Relaxed surfaces of Bi2B3Br3 (I4/mcm)

Miller indices refer to the conventional cell with roughly a = 13.6 Å, c = 18.5 Å. A slab's termination, or an adsorbate's site, needn't be the most stable one. Unless it was free, the lattice is the bulk crystal's, which may come from another functional.

A (114) slab (72 B, 48 Bi and 72 Br atoms), relaxed in r2SCAN+rVV10 with the first 124 atoms held:
192
Lattice="19.4041 0 0 9.702 21.505 0 0 0 31.141" pbc="T T F"
B 14.553 14.065 11.566
B 13.112 11.564 11.773
B 15.994 11.564 11.773
Br 14.553 16.011 11.797
Br 14.553 3.927 11.947
Bi 11.707 18.92 11.919
Bi 17.399 18.92 11.919
B 5.744 11.07 12.009
B 23.362 11.07 12.009
Br 11.43 10.657 12.206
Br 17.676 10.657 12.206
B 6.303 12.755 12.193
B 22.803 12.755 12.193
B 24.255 13.792 12.304
Br 4.851 5.586 12.481
Bi 21.409 17.423 12.634
Bi 27.101 17.423 12.634
Br 3.008 2.265 12.742
Br 6.694 2.265 12.742
Br 6.749 9.553 12.734
Br 22.357 9.553 12.734
B 13.665 12.991 12.687
B 15.441 12.991 12.687
B 14.553 11.444 12.819
B 24.255 12.189 13.07
Br 7.96 13.206 13.137
Br 21.146 13.206 13.137
Bi 10.531 16.362 13.141
Bi 18.575 16.362 13.141
Br 24.255 15.385 13.422
Br 14.553 0.602 13.536
Br 11.444 2.781 13.822
Br 17.662 2.781 13.822
Bi 10.531 21.129 13.817
Bi 18.575 21.129 13.817
B 14.553 3.797 13.889
B 4.851 4.542 14.14
Br 12.655 6.434 14.224
Br 16.451 6.434 14.224
Br 12.71 13.722 14.217
Br 16.396 13.722 14.217
B 3.963 2.996 14.272
B 5.739 2.996 14.272
Bi 21.409 20.068 14.324
Bi 27.101 20.068 14.324
Br 14.553 10.401 14.477
B 14.553 2.194 14.655
B 13.101 3.232 14.766
B 16.005 3.232 14.766
Br 7.974 5.329 14.752
Br 21.132 5.329 14.752
B 13.66 4.917 14.949
B 15.447 4.917 14.949
Br 24.255 12.059 15.011
Bi 11.707 18.572 15.039
Bi 17.399 18.572 15.039
B 3.41 4.422 15.185
B 6.292 4.422 15.185
Br 14.553 21.48 15.162
B 4.851 1.921 15.392
Bi 8.873 17.511 15.546
Bi 20.233 17.511 15.546
Bi 10.531 11.226 15.595
Bi 18.575 11.226 15.595
B 4.851 5.311 15.749
B 3.41 2.81 15.956
B 6.292 2.81 15.956
Br 4.851 7.257 15.979
Bi 7.697 10.165 16.102
Bi 21.409 10.165 16.102
Br 14.553 16.678 16.13
B 13.66 2.316 16.192
B 15.447 2.316 16.192
Br 1.728 1.903 16.389
Br 7.974 1.903 16.389
B 13.101 4.001 16.375
B 16.005 4.001 16.375
B 14.553 5.038 16.486
Br 24.255 18.337 16.664
Bi 11.707 8.669 16.817
Bi 17.399 8.669 16.817
Br 12.655 0.798 16.917
Br 16.451 0.798 16.917
B 3.963 4.237 16.869
B 5.739 4.237 16.869
Br 22.412 15.016 16.924
Br 26.098 15.016 16.924
B 4.851 2.69 17.001
B 14.553 3.435 17.252
Br 11.444 4.452 17.319
Br 17.662 4.452 17.319
Bi 8.873 7.608 17.324
Bi 20.233 7.608 17.324
Br 14.553 6.63 17.605
Br 14.553 13.353 17.719
Bi 8.873 12.375 18
Bi 20.233 12.375 18
Br 11.444 15.531 18.004
Br 17.662 15.531 18.004
B 14.553 16.548 18.071
B 24.255 17.293 18.322
Br 3.008 4.968 18.399
Br 6.694 4.968 18.399
Br 12.655 19.185 18.407
Br 16.451 19.185 18.407
Bi 11.707 11.314 18.507
Bi 17.399 11.314 18.507
B 23.367 15.747 18.454
B 25.143 15.747 18.454
Br 4.851 1.647 18.66
B 14.553 14.945 18.837
B 13.101 15.983 18.948
B 16.005 15.983 18.948
Br 21.132 18.08 18.935
Br 27.378 18.08 18.935
B 13.66 17.668 19.132
B 15.447 17.668 19.132
Br 14.553 3.305 19.194
Bi 7.697 9.818 19.222
Bi 21.409 9.818 19.222
Br 24.255 12.726 19.344
B 22.814 17.173 19.368
B 25.696 17.173 19.368
B 24.255 14.672 19.575
Bi 8.388 7.152 7.57
Bi 11.428 6.827 7.745
Br 24.275 12.763 7.768
Br 14.531 14.348 8.324
Br 12.61 11.014 8.613
Br 16.467 11.025 8.599
Bi 8.022 4.423 8.92
Bi 11.065 4.104 9.094
Br 4.88 9.289 9.435
Bi 9.976 8.774 9.728
Br 21.141 11.542 9.681
Br 7.979 11.577 9.667
B 24.258 12.553 9.693
B 14.546 13.297 9.953
Br 22.338 15.17 10.045
B 13.658 11.748 10.091
B 15.446 11.745 10.079
Br 26.194 15.166 10.053
B 24.259 10.945 10.473
Bi 7.513 7.05 10.562
B 6.3 11.986 10.588
B 22.799 11.981 10.577
Br 11.417 14.071 10.577
Br 17.669 14.082 10.565
Bi 11.913 6.574 10.814
B 23.363 13.671 10.767
B 25.151 13.673 10.77
Br 14.578 8.733 11.026
B 13.104 13.18 11.008
B 15.994 13.179 11.002
B 14.552 10.682 11.211
Bi 20.235 19.975 11.428
Bi 28.273 19.983 11.434
Bi 9.438 4.85 11.65
Bi 19.668 2.382 19.491
Bi 10.535 8.754 19.707
Bi 18.573 8.762 19.713
B 24.256 18.056 19.93
B 22.814 15.559 20.139
B 25.704 15.557 20.133
Br 24.23 20.005 20.115
Bi 17.194 0.658 20.327
B 13.657 15.064 20.37
B 15.445 15.067 20.374
Bi 2.189 0.182 20.579
Br 7.987 14.666 20.564
Br 21.139 14.655 20.576
B 13.104 16.751 20.553
B 16.01 16.756 20.564
B 14.549 17.793 20.668
B 25.15 16.989 21.05
Br 12.615 13.571 21.088
Br 16.47 13.567 21.096
B 23.362 16.992 21.062
B 24.262 15.44 21.188
B 14.55 16.184 21.448
Bi 9.428 19.964 21.413
Br 11.425 17.16 21.473
Br 17.667 17.195 21.46
Br 14.524 19.449 21.706
Bi 18.041 3.128 22.047
Bi 1.68 2.81 22.221
Br 22.342 17.712 22.542
Br 26.198 17.723 22.528
Br 24.277 14.39 22.817
Bi 17.678 0.405 23.396
Br 14.533 15.975 23.373
Bi 1.314 0.081 23.571

A (101) slab (24 B, 16 Bi and 24 Br atoms), relaxed in r2SCAN+rVV10 with the first 32 atoms held:
64
Lattice="13.4193 0 0 6.4048 11.7922 0 0 0 28.0556" pbc="T T F"
Br 12.688 9.063 11.573
Br 11.894 2.944 11.695
Br 6.935 6.683 11.777
Bi 3.491 3.044 12.037
B 11.516 7.581 12.04
B 11.168 4.722 12.079
B 8.856 6.463 12.096
B 9.527 4.936 12.742
B 12.188 6.055 12.686
B 9.876 7.795 12.702
Bi 17.552 9.474 12.745
Br 14.109 5.834 13.005
Br 9.149 9.574 13.087
Br 8.356 3.454 13.208
Bi 10.298 0.475 13.687
B 10.956 5.322 13.747
B 11.168 7.094 13.718
B 9.527 6.398 13.752
Bi 14.861 9.807 14.33
Br 5.456 0.688 14.985
Br 4.95 4.461 14.993
Bi 6.182 9.328 15.024
Br 1.859 2.113 15.051
Br 11.894 8.083 15.245
Br 11.43 4.241 15.311
Br 8.356 6.487 15.303
Bi 16.91 7.727 15.273
Bi 12.347 0.329 15.966
B 4.733 1.62 16.55
B 4.469 3.389 16.544
B 3.075 2.28 16.578
Bi 15.711 11.677 16.609
Bi 3.384 2.155 7.359
Bi 5.63 0.537 8.637
Bi 3.938 4.487 9.273
Bi 9.095 11.631 9.34
Br 9.158 4.459 9.511
Br 12.673 5.936 9.455
Br 9.617 8.235 9.453
Bi 14.866 2.69 9.762
Bi 6.227 2.89 10.553
B 11.522 6.11 11.024
B 10.093 7.186 11.038
B 9.876 5.419 11.063
Bi 4.697 0.3 11.65
Br 7.637 2.995 17.104
Br 15.289 5.243 17.168
Br 9.155 10.907 17.201
B 5.761 2.682 17.543
Bi 17.778 9.577 17.535
B 3.487 0.887 17.593
B 3.079 3.755 17.578
B 5.155 1.136 18.198
B 2.474 2.212 18.245
B 4.737 4.003 18.183
Br 5.453 5.806 18.439
Br 12.749 11.404 18.519
Br 14.001 1.967 18.649
B 5.17 2.608 19.227
B 3.758 1.493 19.261
B 3.503 3.277 19.252
Br 6.38 2.788 20.721
Br 3.346 0.398 20.799
Br 2.793 4.225 20.778

A (310) slab (72 B, 48 Bi and 72 Br atoms), relaxed in r2SCAN+rVV10 with the first 130 atoms held:
192
Lattice="18.5417 0 0 -9.2708 21.6944 0 0 0 31.8048" pbc="T T F"
Bi 12.574 8.833 11.558
Bi -5.968 21.539 11.569
Bi 5.968 21.539 11.569
B 0 16.875 11.718
Br 0 18.828 11.865
B -1.439 14.392 11.961
B 1.439 14.392 11.961
Bi 5.968 1.422 12.095
Bi 12.574 1.422 12.095
B 8.379 13.887 12.213
B 10.163 13.887 12.213
Br 0 6.81 12.26
Bi -3.303 20.056 12.31
Bi 3.303 20.056 12.31
Br -3.135 13.538 12.388
Br 3.135 13.538 12.388
B 7.832 15.583 12.358
B 10.71 15.583 12.358
B 9.271 16.63 12.453
Br 9.271 8.453 12.808
B -0.892 15.836 12.863
B 0.892 15.836 12.863
Br 7.333 12.405 12.954
Br 11.209 12.405 12.954
B 0 14.297 13.007
Br 7.333 5.118 13.122
Br 11.209 5.118 13.122
Br -6.136 16.01 13.212
Br 6.136 16.01 13.212
B 9.271 15.032 13.252
Br 9.271 18.281 13.508
Bi 3.303 2.164 13.578
Bi 15.239 2.164 13.578
Bi -5.968 19.53 13.888
Bi 5.968 19.53 13.888
Br 0 3.414 13.958
B 0 6.663 14.214
Br 3.135 5.684 14.254
Br 15.407 5.684 14.254
Br -1.938 16.576 14.344
Br 1.938 16.576 14.344
B 9.271 7.398 14.459
Br -1.938 9.289 14.512
Br 1.938 9.289 14.512
B 8.379 5.859 14.603
B 10.163 5.859 14.603
Br 0 13.242 14.658
B 0 5.065 15.013
B -1.439 6.111 15.108
B 1.439 6.111 15.108
Br 6.136 8.156 15.078
Br 12.406 8.156 15.078
Bi 5.968 1.638 15.155
Bi 12.574 1.638 15.155
Br 9.271 14.885 15.206
B -0.892 7.807 15.253
B 0.892 7.807 15.253
Bi -3.303 20.272 15.371
Bi 3.303 20.272 15.371
B 7.832 7.303 15.505
B 10.71 7.303 15.505
Br 9.271 2.866 15.601
B 9.271 4.82 15.748
Bi 3.303 0.155 15.897
Bi 15.239 0.155 15.897
Bi -3.303 12.862 15.908
Bi 3.303 12.862 15.908
B 9.271 8.197 16.057
Br 9.271 10.151 16.204
B 7.832 5.714 16.3
B 10.71 5.714 16.3
Bi -5.968 14.439 16.434
Bi 5.968 14.439 16.434
B -0.892 5.209 16.552
B 0.892 5.209 16.552
Bi 5.968 11.378 16.649
Bi 12.574 11.378 16.649
Br 0 19.826 16.599
Br 6.136 4.86 16.726
Br 12.406 4.86 16.726
B -1.439 6.906 16.697
B 1.439 6.906 16.697
B 0 7.952 16.792
Br 9.271 21.469 17.147
B 8.379 7.158 17.201
B 10.163 7.158 17.201
Br 1.938 3.728 17.293
Br 16.603 3.728 17.293
B 9.271 5.619 17.346
Br -7.333 18.135 17.461
Br 7.333 18.135 17.461
B 0 6.354 17.591
Br -3.135 7.332 17.551
Br 3.135 7.332 17.551
Br 0 9.603 17.847
Bi -3.303 15.181 17.917
Bi 3.303 15.181 17.917
Bi -3.303 10.853 18.227
Bi 3.303 10.853 18.227
Br 0 16.43 18.297
Br -3.135 18.701 18.593
Br 3.135 18.701 18.593
B 0 19.68 18.553
Br 7.333 7.899 18.683
Br 11.209 7.899 18.683
B 9.271 20.415 18.798
Br 7.333 0.611 18.851
Br 11.209 0.611 18.851
B 8.379 18.875 18.942
B 10.163 18.875 18.942
Br 9.271 4.564 18.997
B 0 18.081 19.352
B -1.439 19.128 19.447
B 1.439 19.128 19.447
Br -6.136 21.173 19.417
Br 6.136 21.173 19.417
Br 0 6.207 19.545
Bi -5.968 14.655 19.494
Bi 5.968 14.655 19.494
B -0.892 20.824 19.592
B 0.892 20.824 19.592
Bi 5.968 11.594 19.71
Bi 12.574 11.594 19.71
B -7.832 20.32 19.844
B 7.832 20.32 19.844
Br 9.271 15.883 19.94
B 9.271 17.836 20.087
Bi 5.968 4.184 20.247
Bi -3.303 13.172 20.236
Bi 3.303 13.172 20.236
Bi 12.936 9.24 7.296
Br 9.286 15.544 7.936
Bi -3.125 7.487 7.966
Bi -2.945 10.57 8.276
Br -0.017 17.116 8.471
Br -1.958 13.825 8.801
Br 1.914 13.791 8.798
Bi 12.642 6.861 9.215
Bi 12.828 11.217 9.656
Br 9.351 12.08 9.65
Br -6.137 14.503 9.849
Br 6.177 14.32 9.856
B 9.27 15.36 9.864
B -0.003 16.086 10.112
Br -7.337 18.004 10.247
Br 7.316 17.983 10.237
B -0.889 14.544 10.278
B 0.892 14.539 10.262
B 9.287 13.753 10.669
Br -3.122 16.864 10.707
Br 3.111 16.867 10.699
B 7.826 14.782 10.754
B 10.71 14.815 10.766
B 8.371 16.486 10.923
B 10.154 16.5 10.927
Bi 15.201 7.178 11.022
B -1.444 15.989 11.167
B 1.439 15.987 11.162
Bi -3.156 10.233 11.305
Br 0.034 11.546 11.271
B 0 13.499 11.412
B 9.271 21.212 20.392
Br -0.034 1.471 20.534
Bi 3.156 2.784 20.5
B -7.827 18.722 20.638
B 7.831 18.724 20.643
Bi 3.34 5.839 20.783
B -0.883 18.211 20.877
B 0.9 18.225 20.882
B -1.439 19.896 21.039
Br -6.149 17.847 21.098
Br 6.16 17.844 21.106
B 1.445 19.929 21.051
B -0.016 20.958 21.136
B -8.381 20.167 21.527
B 8.379 20.172 21.542
Br -1.934 16.707 21.558
Br 1.955 16.728 21.568
B 9.274 18.625 21.692
B 0.001 19.351 21.941
Br 3.094 20.391 21.949
Br -3.134 20.208 21.956
Bi 5.714 1.799 22.149
Br 9.191 0.937 22.155
Bi 5.899 6.156 22.59
Br -7.313 20.886 23.004
Br 7.356 20.92 23.007
Br 9.288 17.595 23.334
Bi 2.945 2.447 23.528
Bi 3.125 5.529 23.838
Br -0.015 19.167 23.869
Bi 5.606 3.777 24.508

A (103) slab (48 B, 32 Bi and 48 Br atoms), relaxed in r2SCAN+rVV10 with the first 75 atoms held:
128
Lattice="13.7208 0 0 6.8604 22.5728 0 0 0 29.7532" pbc="T T F"
Br 11.522 0.353 11.541
Bi 14.552 3.337 11.694
B 7.489 21.289 11.731
B 13.093 13.852 11.924
B 7.887 19.555 11.912
Br 12.855 17.108 12.036
Br 5.994 16.888 12.135
B 6.232 20.144 12.247
B 14.748 14.44 12.26
B 14.349 12.706 12.44
Bi 14.552 8.086 12.477
Br 11.522 11.07 12.63
B 13.333 15.376 12.816
Bi 7.692 0.736 12.865
Br 8.163 7.516 12.918
Br 1.303 0.028 13
Bi 11.717 7.017 12.959
B 12.694 12.568 13.103
Br 10.17 14.66 13.139
B 12.07 14.223 13.335
Br 9.059 18.917 13.347
Bi 11.717 22.24 13.347
Bi 2.004 5.501 13.642
Br 4.662 8.824 13.642
B 15.372 13.517 13.654
Br 17.271 13.081 13.85
B 14.748 15.173 13.886
Br 5.557 5.14 13.989
Bi 15.725 20.724 14.03
Bi 12.889 4.431 14.124
Br 19.278 20.225 14.07
B 14.108 12.365 14.172
Br 15.919 16.671 14.359
B 13.093 15.034 14.549
Bi 12.889 19.655 14.511
B 7.489 7.597 14.742
B 12.694 13.3 14.729
Br 7.726 10.853 14.854
Br 14.587 10.633 14.953
B 5.833 8.185 15.077
B 14.349 13.889 15.065
Bi 6.029 1.831 15.295
B 6.232 6.451 15.258
Br 9.059 4.815 15.448
B 7.248 9.12 15.634
Br 12.418 1.261 15.736
Bi 6.029 17.054 15.683
Bi 8.864 0.762 15.777
Br 12.418 16.346 15.818
B 7.887 6.313 15.921
Br 10.411 8.405 15.956
B 8.511 7.968 16.153
Br 11.522 12.662 16.165
Bi 8.864 15.985 16.164
Br 2.198 2.568 16.46
B 5.209 7.262 16.471
Bi 11.717 21.818 16.46
Br 3.31 6.826 16.668
B 5.833 8.918 16.703
Bi 4.856 14.469 16.847
Br 8.163 21.457 16.806
Br 15.024 13.97 16.888
Bi 14.552 20.749 16.941
B 6.473 6.11 16.99
Br 4.662 10.416 17.176
Bi 7.692 13.4 17.329
B 7.489 8.779 17.366
B 7.887 7.045 17.547
B 13.093 1.342 17.559
Br 12.855 4.598 17.671
Br 5.994 4.378 17.77
B 1.027 1.93 17.895
B 6.232 7.634 17.882
B 0.628 0.196 18.075
Bi 7.692 18.149 18.113
Br 8.22 20.06 7.297
Bi 7.143 13.532 7.449
Br 18.377 21.322 8.03
Bi 4.732 11.806 8.215
Br 5.507 17.573 8.439
Bi 9.016 11.341 8.475
B 7.493 20.095 9.094
Br 0.843 0.78 9.207
Bi 6.608 9.611 9.24
B 19.551 20.684 9.435
B 6.23 18.95 9.626
Br 9.076 17.329 9.857
Bi 5.492 14.265 10.005
B 7.249 21.621 9.996
Bi 12.928 6.988 10.051
Br 12.353 13.831 10.116
Bi 8.585 13.917 10.194
B 7.882 18.821 10.29
Br 10.418 20.862 10.316
Bi 2.022 5.912 10.547
B 8.515 20.474 10.518
Br 15.904 15.113 10.837
B 18.922 19.768 10.839
Br 17.032 19.316 11.026
B 19.557 21.419 11.064
Bi 11.741 4.403 11.194
Br 15.095 11.414 11.174
Bi 5.109 11.44 11.291
B 6.473 18.629 11.355
Bi 8.188 11.087 11.488
Br 18.407 21.111 18.171
B 13.327 2.856 18.444
Br 8.24 10.104 18.582
Bi 18.595 17.095 18.593
B 12.697 0.052 18.714
Br 10.155 2.112 18.724
B 12.057 1.697 18.948
Br 9.07 6.389 18.927
B 1.646 0.999 19.282
Bi 8.879 15.565 19.252
Br 3.554 0.583 19.455
B 1.018 2.657 19.524
Br 5.499 7.652 19.673
Bi 6.056 14.491 19.739
B 7.24 22.413 19.787
Br 2.191 4.137 19.95
B 13.068 2.514 20.181
B 12.675 0.766 20.346
Br 7.692 20.654 20.538
B 0.617 1.358 20.703
Br 12.32 3.844 21.369
Br 11.494 0.088 21.724
Br 1.337 1.349 22.499

A (211) slab (48 B, 32 Bi and 48 Br atoms), relaxed in r2SCAN+rVV10 with the first 75 atoms held:
128
Lattice="13.4193 0 0 5.7951 22.3264 0 0 0 30.0126" pbc="T T F"
Bi 11.977 20.963 11.555
Bi 9.896 4.901 11.679
B 10.528 14.77 11.69
Bi 3.283 1.852 11.844
B 10.954 13.05 11.899
B 2.861 7.451 12.008
Br 16.018 10.718 12.032
Br 9.078 10.371 12.2
B 4.502 8.073 12.322
B 9.296 13.609 12.25
B 4.153 6.34 12.545
Br 1.341 4.68 12.9
B 3.073 9.006 12.858
Br 11.251 16.172 12.853
Br 11.861 1.396 13.078
Bi 4.722 15.147 13.055
B 2.513 6.199 13.227
Br 13.34 8.194 13.25
Br 12.17 12.44 13.309
Bi 16.093 17.421 13.264
B 15.26 7.845 13.419
Bi 15.102 14.444 13.395
B 5.173 7.199 13.73
Bi 5.332 0.6 13.754
Br 8.264 2.603 13.84
Br 7.094 6.849 13.899
B 4.502 8.845 13.922
Bi 10.136 19.948 13.885
Br 8.573 13.647 14.071
Bi 8.087 22.223 14.094
Br 5.673 10.364 14.249
B 3.941 6.037 14.291
Br 14.978 21.198 14.296
B 2.861 8.704 14.604
B 2.513 6.971 14.827
B 11.138 1.435 14.899
Br 11.355 4.673 14.949
Br 4.416 4.325 15.117
B 4.153 7.592 15.141
B 9.48 1.994 15.25
Bi 3.731 13.191 15.305
B 9.906 0.273 15.459
Bi 10.538 10.142 15.47
Bi 14.252 16.407 15.594
Br 18.575 21.043 15.715
B 10.874 2.975 15.768
Br 15.554 10.06 15.817
Bi 5.573 15.647 15.961
Br 8.54 17.599 16.017
B 11.564 0.2 16.115
Br 14.02 2.38 16.055
Br 14.761 6.281 16.219
Bi 16.943 17.921 16.169
B 12.158 1.869 16.302
B 8.885 1.1 16.673
Bi 9.896 7.375 16.805
Br 12.078 19.015 16.755
Br 7.024 0.59 16.919
B 9.48 2.77 16.859
Br 4.88 7.698 16.957
Bi 7.847 9.649 17.014
Br 11.285 15.236 17.157
B 15.965 22.321 17.206
Br 8.264 4.253 17.259
Bi 12.587 8.89 17.38
B 11.138 2.697 17.515
Bi 16.301 15.154 17.504
B 11.564 0.976 17.725
Bi 9.688 12.105 17.67
B 9.266 17.704 17.834
Br 9.003 20.971 17.858
Br 15.483 20.623 18.025
B 9.906 1.535 18.075
B 10.906 18.326 18.148
B 10.558 16.592 18.37
Bi 11.754 5.362 7.286
Br 11.233 13.427 7.266
Bi 8.674 5.084 7.539
Bi 10.039 7.878 7.896
Br 7.658 14.665 8.014
Br 8.553 10.948 8.501
B 10.525 13.502 9.07
Br 10.71 16.738 9.077
Bi 10.503 3.234 9.179
B 8.861 14.073 9.415
B 9.294 12.356 9.646
Bi 9.91 22.192 9.652
Br 12.191 10.812 9.885
B 10.269 15.044 9.935
Bi 8.064 6.752 10.057
Bi 12.675 5.254 10.227
Br 2.109 7.367 10.199
Br 13.433 14.369 10.21
B 10.949 12.273 10.294
B 11.554 13.939 10.472
Bi 10.974 7.751 10.813
B 8.263 13.181 10.846
Br 5.567 8.818 10.87
Br 6.393 12.688 11.044
B 8.878 14.842 11.029
Bi 9.336 19.387 10.959
Bi 7.264 21.689 11.19
Br 4.938 5.004 11.332
B 9.556 12.078 11.382
Br 7.69 16.348 11.47
Br 11.851 4.133 18.633
Br 7.765 14.904 18.638
B 9.478 19.251 18.683
B 8.918 16.445 19.034
Br 6.323 18.411 18.982
Br 12.781 0.371 19.102
B 8.238 18.08 19.226
B 11.571 17.443 19.546
Bi 11.715 10.874 19.596
Br 13.493 17.07 19.648
Bi 10.75 7.867 19.695
B 10.904 19.094 19.761
Br 9.183 1.582 19.867
Bi 8.71 10.163 19.916
B 10.336 16.273 20.095
Br 12.052 20.603 20.147
B 9.246 18.941 20.433
B 8.897 17.195 20.646
Br 10.808 14.52 20.842
B 10.55 17.818 20.972
Br 8.485 20.283 21.598
Br 7.74 16.525 22.048
Br 11.29 17.867 22.757

A (111) slab (72 B, 48 Bi and 72 Br atoms), relaxed in r2SCAN+rVV10 with the first 126 atoms held:
192
Lattice="19.4041 0 0 9.702 20.9266 0 0 0 31.2529" pbc="T T F"
Bi 8.873 3.074 11.528
Bi 20.233 3.074 11.528
Br 24.255 13.313 11.594
B 24.255 11.369 11.654
B 4.851 7.994 11.893
Br 4.851 6.049 11.953
Bi 8.873 16.289 12.018
Bi 20.233 16.289 12.018
B 6.303 10.472 12.187
B 22.803 10.472 12.187
B 13.665 10.957 12.441
B 15.441 10.957 12.441
Br 24.255 17.62 12.418
Bi 11.707 2.529 12.57
Bi 17.399 2.529 12.57
B 14.553 8.218 12.647
B 13.112 9.267 12.565
B 15.994 9.267 12.565
Br 7.96 11.399 12.672
Br 21.146 11.399 12.672
Bi 10.531 5.435 12.764
Bi 18.575 5.435 12.764
Br 14.553 15.972 12.985
B 5.744 9.013 13.05
B 23.362 9.013 13.05
B 24.255 10.545 13.228
Br 12.71 12.459 13.227
Br 16.396 12.459 13.227
Br 12.655 19.344 13.304
Br 16.451 19.344 13.304
Br 11.43 8.801 13.455
Br 17.676 8.801 13.455
B 14.553 9.798 13.474
Br 14.553 6.523 13.629
Bi 7.697 4.89 13.806
Bi 21.409 4.89 13.806
Bi 2.005 1.76 14.039
Bi 7.697 1.76 14.039
Br 14.553 0.128 14.215
B 24.255 17.779 14.371
Br 21.132 18.776 14.389
Br 27.378 18.776 14.389
Br 6.749 8.233 14.54
Br 22.357 8.233 14.54
Br 22.412 15.118 14.618
Br 26.098 15.118 14.618
B 14.553 17.032 14.617
B 13.66 18.564 14.794
B 15.447 18.564 14.794
Br 24.255 11.605 14.859
Bi 10.531 1.215 15.081
Bi 18.575 1.215 15.081
Br 11.444 16.178 15.173
Br 17.662 16.178 15.173
B 24.255 19.359 15.198
Bi 11.707 4.121 15.275
Bi 17.399 4.121 15.275
B 22.814 18.31 15.28
B 25.696 18.31 15.28
Br 14.553 9.957 15.427
B 23.367 16.62 15.404
B 25.143 16.62 15.404
B 13.101 17.106 15.658
B 16.005 17.106 15.658
Bi 10.531 11.288 15.826
Bi 18.575 11.288 15.826
Br 4.851 0.601 15.892
B 14.553 19.583 15.952
B 14.553 16.209 16.191
Bi 8.873 3.576 16.317
Bi 20.233 3.576 16.317
Br 14.553 14.264 16.251
B 13.101 18.686 16.485
B 16.005 18.686 16.485
Br 4.851 4.907 16.716
B 23.367 19.171 16.739
B 25.143 19.171 16.739
Bi 7.697 10.743 16.868
Bi 21.409 10.743 16.868
B 24.255 16.432 16.945
B 22.814 17.481 16.863
B 25.696 17.481 16.863
Br 11.444 19.613 16.97
Br 17.662 19.613 16.97
Bi 8.873 13.65 17.062
Bi 20.233 13.65 17.062
Br 14.553 3.26 17.283
B 13.66 17.227 17.349
B 15.447 17.227 17.349
B 14.553 18.759 17.526
Br 22.412 20.673 17.525
Br 26.098 20.673 17.525
Br 12.655 6.631 17.603
Br 16.451 6.631 17.603
Br 7.974 17.015 17.754
Br 21.132 17.015 17.754
B 24.255 18.012 17.772
Br 24.255 14.737 17.927
Bi 11.707 13.105 18.104
Bi 17.399 13.105 18.104
Bi 11.707 9.974 18.337
Bi 17.399 9.974 18.337
Br 4.851 8.342 18.514
B 4.851 5.067 18.669
Br 7.974 6.063 18.688
Br 21.132 6.063 18.688
Br 12.655 16.448 18.839
Br 16.451 16.448 18.839
Br 3.008 2.406 18.916
Br 6.694 2.406 18.916
B 14.553 4.32 18.915
B 13.66 5.852 19.093
B 15.447 5.852 19.093
Br 14.553 19.819 19.158
Bi 8.873 9.429 19.379
Bi 20.233 9.429 19.379
Br 11.444 3.466 19.471
Br 17.662 3.466 19.471
B 4.851 6.647 19.496
B 3.41 5.598 19.578
B 6.292 5.598 19.578
Bi 7.697 12.336 19.573
Bi 21.409 12.336 19.573
B 3.963 3.908 19.702
B 5.739 3.908 19.702
Br 24.255 18.172 19.725
Bi 9.05 15.427 7.307
Bi 20.056 15.427 7.307
Br 14.553 9.486 8.128
Bi 10.916 17.635 8.466
Bi 18.19 17.635 8.466
Br 4.851 7.853 8.622
Bi 11.747 14.624 8.578
Bi 17.359 14.624 8.578
Br 6.78 11.142 9.026
Br 22.326 11.142 9.026
Bi 21.127 17.51 9.359
Bi 27.383 17.51 9.359
Bi 7.586 14.409 9.814
Bi 21.521 14.409 9.814
Br 14.553 12.871 9.966
B 14.553 9.584 10.067
Br 11.432 10.554 10.077
Br 17.674 10.554 10.077
Br 12.656 6.973 10.265
Br 16.45 6.973 10.265
B 4.851 8.823 10.302
B 5.745 10.357 10.499
B 23.361 10.357 10.499
Br 7.972 7.992 10.901
Br 21.134 7.992 10.901
B 14.553 11.141 10.916
B 13.11 10.105 10.984
B 15.996 10.105 10.984
B 13.663 8.414 11.093
B 15.443 8.414 11.093
Bi 10.278 13.616 11.075
Bi 18.828 13.616 11.075
Bi 11.792 16.43 11.16
Bi 17.314 16.43 11.16
B 6.306 8.892 11.357
B 22.801 8.892 11.357
B 13.102 4.401 19.954
B 16.004 4.401 19.954
Br 14.553 8.839 20.088
B 14.553 6.878 20.23
B 14.553 3.503 20.505
Br 14.553 1.57 20.631
Bi 10.537 11.78 20.598
Bi 18.569 11.78 20.598
B 13.1 5.998 20.765
B 16.006 5.998 20.765
B 3.96 6.462 21.03
B 5.742 6.462 21.03
B 4.851 3.723 21.241
B 3.395 4.769 21.162
B 6.307 4.769 21.162
Br 11.435 6.951 21.163
Br 17.671 6.951 21.163
B 13.651 4.545 21.656
B 15.455 4.545 21.656
B 14.553 6.088 21.82
Br 6.759 7.947 21.794
Br 22.347 7.947 21.794
Br 7.984 4.32 22.015
Br 21.122 4.32 22.015
B 4.851 5.308 22.068
Br 4.851 2.04 22.196
Br 12.611 3.808 23.108
Br 16.495 3.808 23.108
Br 14.553 7.127 23.454
Br 4.851 5.477 23.992
